Relaxed crystal structures

RhZn3Sb3 (P63/mmc), relaxed in r2SCAN+rVV10:
{"group": "P6_3/mmc", "cell": {"a": 4.317, "c": 17.721}, "sites": [["Rh", "2c", "1/3", "2/3", 0.25], ["Zn", "2b", 0, 0, 0.25], ["Zn", "4f", "1/3", "2/3", 0.6796], ["Sb", "2a", 0, 0, 0], ["Sb", "4f", "1/3", "2/3", 0.0997]]}

RhZn3Sb3 (P-31m), relaxed in r2SCAN+rVV10:
{"group": "P-31m", "cell": {"a": 7.013, "c": 6.974}, "sites": [["Rh", "2c", "1/3", "2/3", 0], ["Sb", "6k", 0.3321, 0, 0.1948], ["Zn", "6k", 0.3383, 0, 0.5972]]}

RhZn3Sb3 (P-3), no spin, relaxed in r2SCAN+rVV10:
{"group": "P-3", "cell": {"a": 6.709, "c": 7.883}, "sites": [["Rh", "2d", "1/3", "2/3", 0.1371], ["Zn", "6g", 0.6725, 0.5801, 0.1108], ["Sb", "6g", 0.696, 0.9468, 0.3176]]}

RhZn3Sb3 (Pm), relaxed in r2SCAN+rVV10:
{"group": "Pm", "cell": {"a": 4.761, "b": 4.249, "c": 72.597, "beta": 91.75}, "sites": [["Rh", "1a", 0.657, 0, 0], ["Zn", "1b", 0.3537, 0.5, 0.0052], ["Zn", "1a", 0.1477, 0, 0.0198], ["Zn", "1b", 0.8389, 0.5, 0.0203], ["Rh", "1b", 0.3299, 0.5, 0.0397], ["Zn", "1a", 0.6391, 0, 0.0371], ["Zn", "1a", 0.1511, 0, 0.0569], ["Zn", "1b", 0.8325, 0.5, 0.0562], ["Rh", "1a", 0.6563, 0, 0.0739], ["Zn", "1b", 0.3442, 0.5, 0.0754], ["Zn", "1a", 0.1561, 0, 0.0926], ["Zn", "1b", 0.8373, 0.5, 0.0929], ["Rh", "1b", 0.3397, 0.5, 0.1113], ["Zn", "1a", 0.6513, 0, 0.1103], ["Zn", "1a", 0.1671, 0, 0.1292], ["Zn", "1b", 0.8474, 0.5, 0.1286], ["Rh", "1a", 0.6752, 0, 0.1466], ["Zn", "1b", 0.3634, 0.5, 0.1474], ["Zn", "1a", 0.1788, 0, 0.1649], ["Zn", "1b", 0.86, 0.5, 0.1653], ["Rh", "1b", 0.3637, 0.5, 0.1836], ["Zn", "1a", 0.6749, 0, 0.1828], ["Zn", "1a", 0.1912, 0, 0.2016], ["Zn", "1b", 0.8715, 0.5, 0.2009], ["Rh", "1a", 0.6986, 0, 0.2189], ["Zn", "1b", 0.3866, 0.5, 0.2199], ["Zn", "1a", 0.2012, 0, 0.2373], ["Zn", "1b", 0.882, 0.5, 0.2376], ["Rh", "1b", 0.3826, 0.5, 0.2562], ["Zn", "1a", 0.6947, 0, 0.2548], ["Zn", "1a", 0.211, 0, 0.2741], ["Zn", "1b", 0.8899, 0.5, 0.2732], ["Rh", "1a", 0.7157, 0, 0.2905], ["Zn", "1b", 0.4053, 0.5, 0.2932], ["Zn", "1a", 0.2144, 0, 0.3099], ["Zn", "1b", 0.9026, 0.5, 0.3097], ["Rh", "1b", 0.4112, 0.5, 0.3306], ["Zn", "1a", 0.7054, 0, 0.3261], ["Zn", "1a", 0.225, 0, 0.3459], ["Zn", "1b", 0.9193, 0.5, 0.3448], ["Sb", "1b", 0.498, 0.5, 0.369], ["Sb", "1a", 0.9368, 0, 0.3774], ["Sb", "1a", 0.4478, 0, 0.4205], ["Sb", "1b", -0.1458, 0.5, 0.4206], ["Sb", "1b", -0.0367, 0.5, 0.4609], ["Sb", "1a", 0.3763, 0, 0.4606], ["Sb", "1a", 0.4891, 0, 0.5054], ["Sb", "1b", -0.1053, 0.5, 0.5053], ["Sb", "1b", 0.007, 0.5, 0.5473], ["Sb", "1a", 0.4177, 0, 0.5471], ["Sb", "1a", 0.5308, 0, 0.5905], ["Sb", "1b", -0.0615, 0.5, 0.5903], ["Sb", "1b", 0.0524, 0.5, 0.633], ["Sb", "1a", 0.4618, 0, 0.6329], ["Sb", "1a", 0.5765, 0, 0.6758], ["Sb", "1b", 0.9847, 0.5, 0.6756], ["Sb", "1b", 0.1003, 0.5, 0.7186], ["Sb", "1a", 0.5098, 0, 0.7185], ["Sb", "1a", 0.6257, 0, 0.7612], ["Sb", "1b", 1.0333, 0.5, 0.7608], ["Sb", "1b", 1.1513, 0.5, 0.8043], ["Sb", "1a", 0.5625, 0, 0.8044], ["Sb", "1a", 0.6797, 0, 0.8463], ["Sb", "1b", 1.0849, 0.5, 0.8457], ["Sb", "1b", 1.211, 0.5, 0.8907], ["Sb", "1a", 0.6247, 0, 0.8911], ["Sb", "1a", 0.7406, 0, 0.9315], ["Sb", "1b", 1.1469, 0.5, 0.9305], ["Sb", "1b", 0.7106, 0.5, 0.9758], ["Sb", "1a", 0.1569, 0, 0.9795]]}

RhZn3Sb3 (P21/m), relaxed in r2SCAN+rVV10:
{"group": "P2_1/m", "cell": {"a": 8.096, "b": 4.227, "c": 8.314, "beta": 104.18}, "sites": [["Rh", "2e", 0.2221, 0.25, 0.4007], ["Zn", "2e", 0.5875, 0.25, 0.4998], ["Zn", "2e", 0.8247, 0.25, 0.8082], ["Zn", "2e", 0.9221, 0.25, 0.5126], ["Sb", "2e", 0.3081, 0.25, 0.7336], ["Sb", "2e", 0.4032, 0.25, 0.1652], ["Sb", "2e", 0.925, 0.25, 0.1559]]}

RhZn3Sb3 (Cmcm), relaxed in r2SCAN+rVV10:
{"group": "Cmcm", "cell": {"a": 7.963, "b": 17.743, "c": 4.112}, "sites": [["Rh", "4c", 0, 0.1204, 0.25], ["Sb", "4c", 0, 0.2734, 0.25], ["Sb", "8g", 0.3033, 0.0618, 0.25], ["Zn", "4c", 0, 0.9615, 0.25], ["Zn", "8g", 0.1692, 0.8217, 0.25]]}

RhZn3Sb3 (Pm), no spin, relaxed in r2SCAN+rVV10:
{"group": "Pm", "cell": {"a": 4.769, "b": 4.205, "c": 14.602, "beta": 91.28}, "sites": [["Zn", "1a", 0.16, 0, 0.003], ["Zn", "1b", 0.8379, 0.5, 0.9871], ["Rh", "1a", 0.6671, 0, 0.0885], ["Zn", "1b", 0.3478, 0.5, 0.0804], ["Zn", "1a", 0.2267, 0, 0.1876], ["Sb", "1b", 0.8287, 0.5, 0.1922], ["Sb", "1a", 0.2724, 0, 0.3729], ["Sb", "1b", 0.6831, 0.5, 0.3878], ["Sb", "1a", 0.2173, 0, 0.5972], ["Sb", "1b", 0.8018, 0.5, 0.614], ["Sb", "1a", 0.1675, 0, 0.7985], ["Zn", "1b", 0.7585, 0.5, 0.7993], ["Rh", "1b", 0.3302, 0.5, 0.9016], ["Zn", "1a", 0.6552, 0, 0.9081]]}

RhZn3Sb3 (Pnma), relaxed in r2SCAN+rVV10:
{"group": "Pnma", "cell": {"a": 16.551, "b": 4.196, "c": 8.222}, "sites": [["Rh", "4c", 0.0956, 0.25, 0.158], ["Sb", "4c", 0.2028, 0.25, 0.398], ["Sb", "4c", 0.952, 0.25, 0.3242], ["Sb", "4c", 0.1559, 0.25, 0.8545], ["Zn", "4c", 0.8079, 0.25, 0.8491], ["Zn", "4c", 0.9313, 0.25, 0.6459], ["Zn", "4c", 0.9612, 0.25, 0.9758]]}

RhZn3Sb3 (C2/m), relaxed in r2SCAN+rVV10:
{"group": "C2/m", "cell": {"a": 7.474, "b": 4.268, "c": 37.439, "beta": 90.62}, "sites": [["Rh", "4i", 0.0076, 0, 0.2162], ["Rh", "4i", 0.3467, 0, 0.3187], ["Zn", "4i", 0.324, 0, 0.7843], ["Zn", "4i", 0.3409, 0, 0.1831], ["Zn", "4i", 0.3433, 0, 0.2495], ["Zn", "4i", 0.3458, 0, 0.1141], ["Zn", "4i", 0.3508, 0, 0.3888], ["Zn", "4i", 0.3822, 0, 0.9729], ["Sb", "4i", 0.0111, 0, 0.1441], ["Sb", "4i", 0.0132, 0, 0.2882], ["Sb", "4i", 0.0284, 0, 0.5733], ["Sb", "4i", 0.2848, 0, 0.047], ["Sb", "4i", 0.3208, 0, 0.5238], ["Sb", "4i", 0.318, 0, 0.6516]]}
